Relaxed point defects in AsP2B3 (Cmc21)

Each is one defect in a periodic cell, named by the atoms that it adds and removes. Nearby atoms may have rearranged, and its site needn't be the most stable one. Unless it was free, the lattice is the bulk crystal's, which may come from another functional.

One P vacancy (As12B36P23, charge -3, atomic moments summing to 1 μB), relaxed in r2SCAN:
71
Lattice="-9.7413 0 0 -4.8707 -8.4364 0 0 0 10.772" pbc="T T T"
As -9.804 -6.588 0
As -4.838 -3.82 0.003
As -9.722 -0.91 0.007
P -3.248 -0.933 0.001
B -6.559 -6.53 1.977
B -11.445 -3.718 1.973
B -8.048 -3.714 1.982
B -6.568 -0.88 1.971
B -3.188 -0.909 1.988
B -9.761 -6.649 2.075
B -12.919 -6.527 2.072
B -4.854 -3.853 2.074
B -9.737 -1.004 2.078
P -11.416 -7.488 2.683
P -8.105 -7.506 2.679
As -4.829 -7.454 2.679
As -9.75 -4.677 2.689
P -6.495 -4.704 2.679
P -3.222 -4.747 2.672
P -8.095 -1.875 2.676
As -4.881 -1.873 2.696
P -1.63 -1.888 2.679
B -11.406 -7.548 4.678
B -8.045 -7.541 4.672
B -6.55 -4.725 4.671
B -3.172 -4.708 4.664
B -8.04 -1.912 4.668
B -1.679 -1.905 4.671
B -4.879 -7.422 4.766
B -9.74 -4.609 4.764
B -4.872 -1.802 4.775
P -12.971 -6.551 5.378
As -9.733 -6.579 5.402
P -6.509 -6.56 5.385
As -4.863 -3.767 5.403
P -11.376 -3.736 5.379
P -8.1 -3.74 5.38
As -9.735 -0.949 5.402
P -6.506 -0.932 5.387
P -3.236 -0.93 5.387
B -12.917 -6.53 7.35
B -6.56 -6.527 7.372
B -11.428 -3.708 7.363
B -8.048 -3.716 7.375
B -6.565 -0.903 7.37
B -3.189 -0.906 7.385
B -9.742 -6.642 7.471
B -4.869 -3.836 7.469
B -9.736 -1.008 7.474
P -11.372 -7.517 8.096
P -8.106 -7.506 8.097
As -4.865 -7.475 8.123
As -9.746 -4.674 8.095
P -6.497 -4.704 8.082
P -3.221 -4.694 8.088
P -8.099 -1.883 8.081
As -4.882 -1.867 8.116
P -1.628 -1.885 8.094
B -11.293 -7.631 9.969
B -3.173 -4.578 9.977
B -8.075 -7.525 10.089
B -4.968 -7.459 10.112
B -6.554 -4.734 10.073
B -8.049 -1.912 10.07
B -1.67 -1.913 10.088
B -9.75 -4.61 10.169
B -4.894 -1.823 10.193
P -6.516 -0.901 10.746
P -6.502 -6.567 10.761
P -11.399 -3.758 10.757
P -8.108 -3.74 10.765

One P vacancy (As12B36P23, charge -1, atomic moments summing to 0.9 μB), loosely relaxed in r2SCAN:
71
Lattice="-9.7413 0 0 -4.8707 -8.4364 0 0 0 10.772" pbc="T T T"
As -9.78 -6.575 0.003
P -6.492 -6.543 0.003
As -4.848 -3.789 0.004
As -9.709 -0.923 0.017
B -6.565 -6.524 1.983
B -11.438 -3.72 1.973
B -8.055 -3.718 1.981
B -6.564 -0.896 1.973
B -3.186 -0.908 1.983
B -9.751 -6.645 2.072
B -12.94 -6.54 2.141
B -4.864 -3.842 2.073
B -9.738 -1.017 2.08
P -11.387 -7.511 2.685
P -8.106 -7.508 2.68
As -4.875 -7.485 2.704
As -9.747 -4.675 2.696
P -6.503 -4.701 2.685
P -3.229 -4.71 2.681
P -8.098 -1.883 2.682
As -4.875 -1.867 2.697
P -1.634 -1.891 2.681
B -11.417 -7.541 4.682
B -8.046 -7.54 4.671
B -6.555 -4.721 4.674
B -3.177 -4.721 4.677
B -8.047 -1.915 4.671
B -1.682 -1.907 4.672
B -4.878 -7.424 4.785
B -9.741 -4.609 4.767
B -4.871 -1.798 4.769
P -12.975 -6.553 5.386
As -9.733 -6.579 5.395
P -6.512 -6.554 5.384
As -4.867 -3.765 5.396
P -11.379 -3.739 5.373
P -8.107 -3.741 5.38
As -9.737 -0.954 5.403
P -6.509 -0.935 5.379
P -3.236 -0.929 5.383
B -12.919 -6.526 7.369
B -6.559 -6.523 7.373
B -11.431 -3.708 7.358
B -8.059 -3.719 7.372
B -6.563 -0.905 7.361
B -3.187 -0.908 7.375
B -9.738 -6.643 7.462
B -4.873 -3.832 7.46
B -9.736 -1.013 7.476
P -11.368 -7.523 8.078
P -8.099 -7.509 8.079
As -4.861 -7.473 8.112
As -9.749 -4.674 8.09
P -6.506 -4.698 8.077
P -3.232 -4.685 8.075
P -8.099 -1.885 8.075
As -4.877 -1.866 8.098
P -1.632 -1.886 8.081
B -11.292 -7.629 9.976
B -3.192 -4.586 9.979
B -8.05 -7.536 10.066
B -4.92 -7.444 10.141
B -6.553 -4.717 10.067
B -8.044 -1.913 10.062
B -1.683 -1.913 10.066
B -9.744 -4.608 10.161
B -4.881 -1.815 10.174
P -11.393 -3.769 10.76
P -8.107 -3.74 10.765
P -6.507 -0.918 10.753
P -3.24 -0.932 10.769

One P vacancy (As12B36P23, charge -2, atomic moments summing to 0.5 μB), loosely relaxed in r2SCAN:
71
Lattice="-9.7413 0 0 -4.8707 -8.4364 0 0 0 10.772" pbc="T T T"
As -9.792 -6.575 0.015
As -4.85 -3.801 0.014
As -9.718 -0.913 0.012
P -3.246 -0.934 -0.001
B -6.555 -6.531 1.979
B -11.445 -3.719 1.982
B -8.051 -3.717 1.987
B -6.562 -0.882 1.982
B -3.186 -0.91 1.987
B -9.756 -6.65 2.084
B -12.914 -6.533 2.055
B -4.849 -3.851 2.085
B -9.737 -1.003 2.078
P -11.415 -7.488 2.685
P -8.1 -7.507 2.679
As -4.825 -7.455 2.679
P -3.22 -4.754 2.675
As -9.748 -4.676 2.697
P -6.495 -4.706 2.681
P -8.097 -1.877 2.677
As -4.877 -1.871 2.702
P -1.629 -1.887 2.681
B -11.404 -7.547 4.68
B -8.045 -7.54 4.672
B -6.55 -4.721 4.671
B -3.173 -4.711 4.67
B -8.042 -1.912 4.668
B -1.68 -1.907 4.672
B -4.877 -7.423 4.766
B -9.741 -4.608 4.769
B -4.873 -1.803 4.778
P -12.969 -6.553 5.378
As -9.732 -6.579 5.403
P -6.507 -6.558 5.377
As -4.863 -3.768 5.404
P -11.378 -3.737 5.381
P -8.102 -3.74 5.378
As -9.735 -0.95 5.394
P -6.507 -0.932 5.387
P -3.236 -0.931 5.381
B -12.923 -6.528 7.362
B -6.566 -6.522 7.363
B -11.43 -3.705 7.364
B -8.056 -3.719 7.371
B -6.563 -0.906 7.37
B -3.19 -0.907 7.376
B -9.738 -6.643 7.47
B -4.873 -3.835 7.468
B -9.739 -1.016 7.465
P -11.372 -7.519 8.087
P -8.101 -7.508 8.088
As -4.873 -7.479 8.098
As -9.748 -4.674 8.095
P -6.506 -4.702 8.079
P -3.229 -4.689 8.085
P -8.102 -1.885 8.076
As -4.879 -1.867 8.109
P -1.633 -1.883 8.088
B -11.29 -7.63 9.981
B -3.186 -4.574 9.983
B -8.07 -7.534 10.075
B -4.957 -7.453 10.104
B -6.556 -4.725 10.069
B -8.051 -1.911 10.064
B -1.679 -1.913 10.076
B -9.748 -4.607 10.167
B -4.89 -1.821 10.187
P -6.503 -6.556 10.767
P -11.392 -3.763 10.771
P -8.108 -3.738 10.77
P -6.515 -0.916 10.762

One As vacancy (As11B36P24, charge -3, atomic moments summing to 1 μB), relaxed in r2SCAN:
71
Lattice="-9.7413 0 0 -4.8707 -8.4364 0 0 0 10.772" pbc="T T T"
As -9.735 -6.585 0.034
P -12.976 -6.549 0.023
P -6.512 -6.549 0.025
As -4.865 -3.769 0.023
P -11.382 -3.735 0.016
P -8.099 -3.731 0.019
P -6.514 -0.924 0.002
P -3.228 -0.924 0.001
As -9.739 -0.934 0.056
B -12.786 -6.455 1.904
B -6.706 -6.44 1.905
B -11.454 -3.702 2.009
B -8.033 -3.71 2.014
B -9.735 -1.141 2.039
B -6.572 -0.896 1.992
B -3.172 -0.901 1.99
B -9.734 -6.675 2.112
B -4.87 -3.844 2.096
P -11.42 -7.507 2.682
P -8.049 -7.505 2.678
As -9.744 -4.678 2.707
P -6.495 -4.738 2.68
P -3.246 -4.739 2.686
P -8.123 -1.863 2.679
As -4.873 -1.859 2.699
P -1.607 -1.859 2.683
B -11.446 -7.527 4.669
B -8.024 -7.536 4.663
B -6.553 -4.737 4.667
B -3.177 -4.743 4.669
B -8.058 -1.908 4.668
B -1.674 -1.9 4.669
B -4.87 -7.412 4.792
B -9.74 -4.608 4.78
B -4.874 -1.792 4.774
P -6.457 -6.579 5.346
P -13.03 -6.576 5.351
As -9.733 -6.587 5.386
As -4.868 -3.773 5.386
P -11.385 -3.737 5.371
P -8.1 -3.739 5.38
As -9.736 -0.893 5.354
P -6.522 -0.926 5.37
P -3.227 -0.924 5.37
B -6.58 -6.513 7.349
B -12.914 -6.519 7.354
B -11.435 -3.707 7.364
B -8.051 -3.712 7.373
B -6.57 -0.895 7.364
B -3.181 -0.902 7.362
B -9.74 -6.647 7.462
B -4.869 -3.833 7.461
B -9.739 -1.024 7.451
P -11.378 -7.505 8.078
P -8.099 -7.506 8.074
As -4.875 -7.479 8.087
As -9.744 -4.673 8.097
P -6.507 -4.697 8.079
P -3.224 -4.696 8.075
P -8.107 -1.878 8.079
As -4.875 -1.859 8.092
P -1.628 -1.881 8.075
B -11.432 -7.528 10.065
B -8.041 -7.54 10.059
B -6.55 -4.716 10.065
B -3.175 -4.727 10.061
B -8.051 -1.905 10.069
B -1.678 -1.899 10.07
B -4.873 -7.411 10.156
B -9.738 -4.605 10.18
B -4.873 -1.792 10.171

One As vacancy (As11B36P24, charge -1, atomic moments summing to 0.9 μB), loosely relaxed in r2SCAN:
71
Lattice="-9.7413 0 0 -4.8707 -8.4364 0 0 0 10.772" pbc="T T T"
P -12.981 -6.551 0.022
As -9.735 -6.58 0.017
P -6.517 -6.542 0.011
As -4.864 -3.763 0.014
P -8.102 -3.733 0.001
As -9.734 -0.948 0.036
B -6.71 -6.44 1.909
B -12.848 -6.487 1.959
B -11.44 -3.721 1.985
B -8.037 -3.714 1.994
B -9.734 -1.164 2.025
B -6.567 -0.902 1.982
B -3.181 -0.909 1.984
B -9.741 -6.653 2.088
B -4.874 -3.836 2.084
P -11.413 -7.521 2.695
P -8.068 -7.515 2.681
As -9.742 -4.674 2.699
P -6.502 -4.722 2.682
P -3.261 -4.73 2.699
P -8.11 -1.881 2.678
As -4.874 -1.863 2.699
P -1.623 -1.864 2.684
B -11.428 -7.529 4.677
B -8.036 -7.539 4.665
B -6.551 -4.722 4.668
B -3.176 -4.727 4.675
B -8.047 -1.913 4.664
B -1.68 -1.9 4.667
B -9.741 -4.607 4.771
B -4.87 -1.791 4.771
B -4.856 -7.403 4.879
P -12.979 -6.551 5.376
As -9.732 -6.578 5.39
P -6.494 -6.555 5.358
As -4.865 -3.763 5.393
P -11.379 -3.735 5.371
P -8.104 -3.739 5.374
As -9.733 -0.932 5.36
P -6.512 -0.927 5.374
P -3.23 -0.924 5.376
B -12.919 -6.523 7.376
B -6.563 -6.516 7.363
B -11.432 -3.706 7.363
B -8.054 -3.714 7.364
B -6.562 -0.895 7.365
B -3.184 -0.903 7.366
B -9.737 -6.641 7.464
B -4.867 -3.827 7.465
B -9.736 -1.013 7.456
P -11.373 -7.507 8.079
P -8.097 -7.505 8.068
As -4.872 -7.478 8.101
As -9.742 -4.67 8.09
P -6.504 -4.693 8.072
P -3.226 -4.691 8.075
P -8.1 -1.88 8.068
As -4.873 -1.857 8.092
P -1.629 -1.881 8.068
B -11.429 -7.529 10.069
B -8.043 -7.536 10.056
B -6.552 -4.715 10.058
B -3.176 -4.725 10.065
B -8.05 -1.908 10.057
B -1.678 -1.9 10.059
B -4.878 -7.417 10.179
B -9.739 -4.606 10.165
B -4.868 -1.789 10.165
P -11.379 -3.736 10.77
P -6.513 -0.926 10.766
P -3.228 -0.923 10.768

One As vacancy (As11B36P24, charge -2, atomic moments summing to 1.5 μB), relaxed in r2SCAN:
71
Lattice="-9.7413 0 0 -4.8707 -8.4364 0 0 0 10.772" pbc="T T T"
As -9.734 -6.582 0.027
P -6.507 -6.551 0.023
P -12.977 -6.548 0.027
As -4.864 -3.767 0.019
P -11.384 -3.735 0.009
P -8.1 -3.734 0.011
P -6.517 -0.922 -0.001
P -3.231 -0.923 0
As -9.738 -0.935 0.056
B -12.808 -6.464 1.924
B -6.683 -6.456 1.922
B -11.454 -3.702 2.003
B -8.034 -3.711 2.005
B -9.741 -1.135 2.049
B -6.571 -0.897 1.99
B -3.18 -0.906 1.991
B -9.733 -6.672 2.105
B -4.869 -3.839 2.092
P -11.412 -7.507 2.681
P -8.057 -7.507 2.68
As -9.744 -4.677 2.698
P -6.497 -4.731 2.678
P -3.244 -4.732 2.684
P -8.121 -1.869 2.678
As -4.875 -1.862 2.698
P -1.615 -1.865 2.684
B -11.436 -7.529 4.666
B -8.033 -7.539 4.664
B -6.553 -4.728 4.665
B -3.177 -4.735 4.666
B -8.053 -1.912 4.665
B -1.678 -1.903 4.668
B -4.869 -7.413 4.828
B -9.741 -4.607 4.771
B -4.873 -1.792 4.772
P -13.001 -6.563 5.354
As -9.735 -6.583 5.384
P -6.484 -6.565 5.351
As -4.866 -3.768 5.387
P -11.383 -3.739 5.37
P -8.104 -3.739 5.373
As -9.736 -0.92 5.358
P -6.518 -0.926 5.372
P -3.23 -0.925 5.374
B -12.921 -6.523 7.359
B -6.568 -6.518 7.357
B -11.434 -3.706 7.363
B -8.055 -3.714 7.366
B -6.565 -0.896 7.364
B -3.184 -0.904 7.366
B -9.738 -6.643 7.459
B -4.868 -3.828 7.462
B -9.739 -1.017 7.454
P -11.375 -7.505 8.075
P -8.097 -7.505 8.071
As -4.874 -7.478 8.093
As -9.745 -4.671 8.096
P -6.505 -4.697 8.074
P -3.226 -4.694 8.073
P -8.104 -1.881 8.074
As -4.875 -1.858 8.095
P -1.63 -1.882 8.075
B -11.431 -7.525 10.064
B -8.039 -7.536 10.061
B -6.552 -4.721 10.064
B -3.174 -4.729 10.06
B -8.054 -1.906 10.066
B -1.677 -1.897 10.068
B -4.87 -7.412 10.164
B -9.74 -4.605 10.175
B -4.874 -1.791 10.17

One As vacancy (As11B36P24, charge -4, atomic moments summing to 0.5 μB), relaxed in r2SCAN:
71
Lattice="-9.7413 0 0 -4.8707 -8.4364 0 0 0 10.772" pbc="T T T"
P -12.977 -6.551 0.02
As -9.725 -6.582 0.048
P -6.519 -6.546 0.039
As -4.868 -3.776 0.026
P -11.378 -3.725 0.025
P -8.096 -3.734 0.03
P -6.515 -0.926 0.003
P -3.223 -0.919 0.004
As -9.736 -0.93 0.073
B -12.788 -6.459 1.902
B -6.753 -6.428 1.883
B -11.458 -3.703 2.013
B -8.015 -3.704 2.025
B -9.736 -1.154 2.034
B -6.573 -0.901 1.994
B -3.172 -0.902 1.994
B -9.74 -6.683 2.131
B -4.875 -3.857 2.102
P -11.426 -7.514 2.682
P -8.057 -7.495 2.668
P -6.503 -4.757 2.668
P -3.253 -4.75 2.685
As -9.739 -4.677 2.705
P -8.133 -1.863 2.67
As -4.87 -1.869 2.691
P -1.596 -1.856 2.673
B -11.448 -7.528 4.668
B -8.021 -7.539 4.657
B -6.552 -4.739 4.658
B -3.174 -4.744 4.666
B -8.057 -1.906 4.661
B -1.674 -1.899 4.661
B -4.867 -7.406 4.802
B -9.74 -4.605 4.777
B -4.874 -1.793 4.766
P -6.458 -6.578 5.341
As -9.734 -0.891 5.349
P -13.027 -6.574 5.356
As -9.729 -6.586 5.384
As -4.87 -3.773 5.383
P -11.383 -3.735 5.369
P -8.098 -3.739 5.376
P -6.522 -0.928 5.368
P -3.225 -0.924 5.365
B -6.579 -6.513 7.343
B -12.912 -6.514 7.355
B -11.434 -3.704 7.364
B -8.048 -3.711 7.37
B -9.74 -1.023 7.449
B -6.573 -0.894 7.361
B -3.181 -0.903 7.356
B -9.738 -6.647 7.462
B -4.869 -3.83 7.459
P -11.378 -7.505 8.082
P -8.097 -7.509 8.074
As -4.874 -7.476 8.093
As -9.743 -4.672 8.104
P -6.505 -4.696 8.079
P -3.224 -4.692 8.082
P -8.106 -1.876 8.08
As -4.874 -1.857 8.097
P -1.628 -1.878 8.077
B -11.43 -7.529 10.068
B -8.036 -7.539 10.059
B -4.872 -7.404 10.144
B -6.553 -4.722 10.062
B -3.171 -4.725 10.067
B -8.053 -1.904 10.071
B -1.672 -1.888 10.071
B -9.737 -4.6 10.189
B -4.868 -1.794 10.176

One B vacancy (As12B35P24, charge -3), loosely relaxed in r2SCAN:
71
Lattice="-9.7413 0 0 -4.8707 -8.4364 0 0 0 10.772" pbc="T T T"
As -9.735 -6.58 0.012
As -4.864 -3.768 0.018
As -9.737 -0.948 0.02
B -12.945 -6.538 1.971
B -6.542 -6.537 1.965
B -11.435 -3.705 1.987
B -8.049 -3.712 1.991
B -6.57 -0.895 1.99
B -3.183 -0.905 1.991
B -9.738 -6.649 2.087
B -4.867 -3.838 2.092
B -9.742 -0.986 2.075
P -11.389 -7.501 2.695
P -8.084 -7.502 2.692
As -9.741 -4.672 2.707
P -6.504 -4.718 2.698
P -3.222 -4.71 2.696
P -8.116 -1.874 2.699
As -4.878 -1.861 2.712
P -1.621 -1.877 2.699
As -4.873 -7.469 2.828
B -11.431 -7.511 4.693
B -8.039 -7.518 4.69
B -6.569 -4.755 4.697
B -3.143 -4.735 4.694
B -8.083 -1.909 4.695
B -1.659 -1.907 4.694
B -9.736 -4.608 4.783
B -4.881 -1.796 4.791
P -12.99 -6.552 5.383
As -9.73 -6.594 5.376
P -6.471 -6.589 5.37
As -4.863 -3.784 5.383
P -11.376 -3.722 5.366
P -8.095 -3.729 5.367
P -6.532 -0.921 5.367
P -3.229 -0.927 5.369
As -9.753 -0.83 5.37
B -12.903 -6.52 7.35
B -6.576 -6.519 7.342
B -11.434 -3.708 7.357
B -8.047 -3.715 7.356
B -9.741 -1.035 7.448
B -6.569 -0.895 7.361
B -3.18 -0.906 7.362
B -9.734 -6.65 7.451
B -4.865 -3.84 7.459
P -11.374 -7.503 8.068
P -8.093 -7.506 8.062
As -4.871 -7.487 8.085
As -9.74 -4.674 8.075
P -6.505 -4.707 8.064
P -3.22 -4.703 8.066
P -8.11 -1.882 8.061
As -4.875 -1.865 8.08
P -1.623 -1.885 8.066
B -11.423 -7.533 10.055
B -8.046 -7.543 10.051
B -4.869 -7.421 10.146
B -6.553 -4.721 10.055
B -3.172 -4.727 10.055
B -8.046 -1.914 10.051
B -1.685 -1.907 10.056
B -9.74 -4.606 10.154
B -4.873 -1.797 10.159
P -12.978 -6.555 10.77
P -6.506 -6.558 10.765
P -11.38 -3.738 10.768
P -8.102 -3.737 10.769
P -6.513 -0.928 10.768
P -3.235 -0.929 10.77

One B vacancy (As12B35P24, charge -2, atomic moments summing to 0.6 μB), loosely relaxed in r2SCAN:
71
Lattice="-9.7413 0 0 -4.8707 -8.4364 0 0 0 10.772" pbc="T T T"
As -9.734 -6.581 0.009
As -4.865 -3.768 0.016
P -8.103 -3.738 -0.001
As -9.736 -0.949 0.015
P -6.512 -0.931 0
B -12.944 -6.54 1.964
B -6.544 -6.532 1.962
B -11.437 -3.708 1.981
B -8.055 -3.714 1.99
B -6.569 -0.901 1.992
B -3.184 -0.907 1.989
B -9.74 -6.649 2.084
B -4.873 -3.834 2.09
B -9.74 -0.991 2.071
P -11.391 -7.506 2.687
P -8.085 -7.504 2.684
As -9.747 -4.674 2.704
P -6.51 -4.713 2.694
P -3.231 -4.71 2.681
P -8.116 -1.879 2.698
As -4.875 -1.861 2.713
P -1.623 -1.879 2.69
As -4.879 -7.473 2.8
B -11.442 -7.539 4.676
B -8.019 -7.526 4.677
B -6.58 -4.731 4.69
B -3.186 -4.739 4.672
B -8.071 -1.921 4.691
B -1.662 -1.9 4.68
B -9.742 -4.611 4.776
B -4.866 -1.79 4.786
As -9.727 -6.586 5.385
P -12.949 -6.545 5.409
P -6.481 -6.541 5.388
As -4.874 -3.768 5.388
P -11.377 -3.731 5.371
P -8.104 -3.73 5.374
As -9.715 -0.863 5.385
P -6.519 -0.935 5.376
P -3.217 -0.92 5.374
B -12.909 -6.524 7.366
B -6.577 -6.507 7.353
B -11.432 -3.709 7.357
B -8.053 -3.715 7.362
B -6.563 -0.901 7.367
B -3.177 -0.904 7.365
B -9.736 -6.645 7.455
B -4.868 -3.83 7.461
B -9.729 -1.039 7.452
P -11.371 -7.511 8.073
P -8.095 -7.505 8.065
As -4.877 -7.489 8.081
As -9.743 -4.673 8.083
P -6.506 -4.697 8.072
P -3.225 -4.695 8.066
P -8.104 -1.886 8.072
As -4.869 -1.861 8.089
P -1.622 -1.886 8.065
B -11.424 -7.536 10.059
B -8.045 -7.542 10.051
B -4.872 -7.422 10.142
B -6.554 -4.719 10.059
B -3.176 -4.728 10.053
B -8.045 -1.916 10.059
B -1.684 -1.906 10.054
B -9.741 -4.607 10.158
B -4.87 -1.795 10.165
P -12.979 -6.556 10.761
P -6.507 -6.555 10.762
P -11.383 -3.739 10.762
P -3.232 -0.927 10.77

One interstitial P atom (As12B36P25, charge +1), loosely relaxed in r2SCAN:
73
Lattice="-9.7413 0 0 -4.8707 -8.4364 0 0 0 10.772" pbc="T T T"
As -9.668 -6.563 0.01
As -4.882 -3.761 0.009
P -6.5 -0.959 0
P -12.193 -5.882 0.246
P -13.236 -7.628 0.343
B -6.588 -6.51 1.973
B -11.446 -3.679 1.968
B -8.065 -3.709 1.969
B -6.559 -0.902 1.981
B -3.195 -0.898 1.975
B -9.732 -6.636 2.082
B -12.872 -6.52 2.052
B -4.886 -3.826 2.074
B -9.766 -1.027 2.063
P -11.337 -7.527 2.728
P -8.105 -7.504 2.688
As -4.932 -7.485 2.717
As -9.756 -4.661 2.684
P -6.521 -4.689 2.681
P -3.246 -4.648 2.709
P -8.109 -1.876 2.67
As -4.875 -1.858 2.707
P -1.653 -1.871 2.695
B -11.418 -7.53 4.7
B -8.054 -7.532 4.672
B -6.563 -4.712 4.667
B -3.187 -4.711 4.688
B -8.057 -1.906 4.661
B -1.698 -1.896 4.675
B -4.881 -7.415 4.792
B -9.752 -4.599 4.758
B -4.879 -1.786 4.773
As -9.737 -6.564 5.397
P -12.981 -6.544 5.382
P -6.522 -6.543 5.373
As -4.88 -3.753 5.389
P -11.384 -3.729 5.366
P -8.115 -3.733 5.363
As -9.745 -0.954 5.387
P -6.519 -0.926 5.379
P -3.247 -0.917 5.376
B -11.436 -3.699 7.341
B -8.06 -3.714 7.349
B -12.944 -6.513 7.383
B -6.575 -6.515 7.357
B -6.575 -0.892 7.369
B -3.199 -0.894 7.353
B -9.746 -6.629 7.469
B -4.885 -3.814 7.451
B -9.747 -1.015 7.453
P -3.237 -4.666 8.034
P -1.653 -1.877 8.04
P -11.393 -7.492 8.064
P -8.104 -7.502 8.061
As -4.89 -7.487 8.071
As -9.748 -4.658 8.07
P -6.51 -4.694 8.06
P -8.108 -1.886 8.055
As -4.884 -1.851 8.078
B -11.364 -7.552 10.044
B -8.041 -7.543 10.036
B -6.546 -4.735 10.045
B -3.176 -4.54 9.974
B -8.056 -1.935 10.036
B -1.756 -1.908 10.001
B -5.045 -7.555 10.101
B -9.73 -4.574 10.135
B -4.879 -1.798 10.144
P -11.363 -3.641 10.737
As -9.847 -1.092 10.744
P -6.54 -6.562 10.763
P -8.09 -3.746 10.754
P -3.259 -0.923 10.757

One interstitial P atom (As12B36P25, charge +3), loosely relaxed in r2SCAN:
73
Lattice="-9.7413 0 0 -4.8707 -8.4364 0 0 0 10.772" pbc="T T T"
As -9.731 -6.574 0.027
P -11.34 -3.711 0.027
P -8.144 -3.719 0.025
As -9.742 -1.005 0.043
P -6.513 -0.931 0.009
P -3.231 -0.922 0.007
P -12.869 -6.609 0.071
P -6.6 -6.603 0.066
As -4.859 -3.629 0.12
B -12.92 -6.534 2.037
B -6.558 -6.522 2.036
B -11.425 -3.707 2.001
B -8.061 -3.715 2.002
B -6.561 -0.9 1.992
B -3.184 -0.904 1.991
B -9.734 -6.643 2.091
B -9.736 -1.02 2.103
B -4.865 -3.828 2.155
P -11.359 -7.52 2.704
P -8.104 -7.515 2.703
As -4.87 -7.493 2.723
As -9.744 -4.679 2.714
P -6.513 -4.693 2.711
P -3.214 -4.694 2.708
P -8.094 -1.883 2.697
P -1.637 -1.881 2.697
As -4.872 -1.842 2.728
B -11.415 -7.538 4.685
B -8.049 -7.541 4.686
B -6.553 -4.72 4.694
B -3.17 -4.727 4.69
B -8.04 -1.917 4.677
B -1.688 -1.908 4.677
B -4.867 -7.424 4.787
B -9.74 -4.615 4.776
B -4.868 -1.79 4.794
P -12.966 -6.558 5.367
As -9.734 -6.578 5.396
P -6.511 -6.557 5.368
As -4.862 -3.762 5.387
P -11.371 -3.738 5.368
P -8.111 -3.74 5.368
As -9.735 -0.969 5.379
P -6.51 -0.932 5.38
P -3.23 -0.927 5.383
B -11.394 -3.693 7.345
B -8.096 -3.701 7.346
B -12.9 -6.544 7.352
B -6.581 -6.533 7.353
B -9.742 -1.095 7.44
B -6.564 -0.902 7.361
B -3.175 -0.903 7.364
B -9.735 -6.642 7.46
B -4.867 -3.795 7.459
As -4.87 -7.568 7.998
P -6.545 -4.67 8.003
P -3.187 -4.674 8.004
P -11.358 -7.521 8.064
P -8.106 -7.514 8.065
As -9.744 -4.678 8.082
P -8.091 -1.889 8.068
P -1.638 -1.894 8.069
As -4.866 -1.839 8.075
P -4.87 -5.604 9.491
B -11.382 -7.555 10.04
B -8.077 -7.559 10.04
B -8.038 -1.912 10.05
B -6.601 -4.714 10.059
B -3.137 -4.725 10.056
B -9.741 -4.619 10.148
B -1.694 -1.905 10.052
B -4.865 -1.736 10.127
B -4.868 -7.456 10.177

One interstitial P atom (As12B36P25, charge -1), loosely relaxed in r2SCAN:
73
Lattice="-9.7413 0 0 -4.8707 -8.4364 0 0 0 10.772" pbc="T T T"
As -9.757 -6.592 0.002
P -11.418 -3.777 0.049
As -4.9 -3.786 0.022
As -9.788 -0.977 0.042
P -3.289 -0.943 0.047
B -12.911 -6.512 1.962
B -6.588 -6.516 1.96
B -11.436 -3.707 2.022
B -8.063 -3.728 1.958
B -6.563 -0.893 1.959
B -3.196 -0.907 2.021
B -9.744 -6.643 2.077
B -4.877 -3.838 2.091
B -9.738 -1.007 2.122
As -4.871 -7.43 2.637
P -8.077 -1.9 2.643
P -11.374 -7.506 2.68
P -8.109 -7.512 2.697
As -9.749 -4.669 2.718
P -6.519 -4.701 2.693
P -3.225 -4.684 2.706
As -4.884 -1.868 2.711
P -1.631 -1.873 2.752
B -4.759 -7.135 4.6
B -7.89 -1.951 4.556
B -8.04 -7.567 4.68
B -11.376 -7.496 4.665
B -6.574 -4.741 4.685
B -3.14 -4.655 4.683
B -1.823 -1.977 4.723
B -9.746 -4.569 4.791
B -4.891 -1.829 4.763
As -8.839 -0.402 5.335
As -9.7 -6.552 5.393
P -6.472 -6.608 5.374
P -12.908 -6.418 5.351
As -4.883 -3.78 5.4
P -11.399 -3.725 5.417
P -8.114 -3.706 5.375
P -3.339 -0.975 5.389
P -6.435 -0.943 5.36
P -1.006 -0.847 5.974
B -12.963 -6.55 7.348
B -6.627 -0.926 7.338
B -6.574 -6.561 7.361
B -11.488 -3.747 7.408
B -8.091 -3.735 7.364
B -3.253 -0.951 7.396
B -9.761 -6.665 7.46
B -4.904 -3.852 7.475
B -9.924 -1.133 7.665
P -11.408 -7.533 8.041
P -8.126 -7.544 8.064
As -4.907 -7.525 8.124
As -9.781 -4.698 8.092
P -6.537 -4.724 8.065
P -3.272 -4.732 8.09
P -8.174 -1.911 8.067
As -4.951 -1.887 8.114
P -1.769 -1.978 8.246
B -11.449 -7.545 10.037
B -6.587 -4.737 10.049
B -8.07 -7.567 10.057
B -3.209 -4.744 10.073
B -8.089 -1.932 10.062
B -4.9 -7.431 10.187
B -9.776 -4.62 10.163
B -1.776 -1.962 10.179
B -4.915 -1.817 10.181
P -12.993 -6.565 10.762
P -6.546 -6.563 10.757
P -8.134 -3.761 10.756
P -6.547 -0.937 10.754
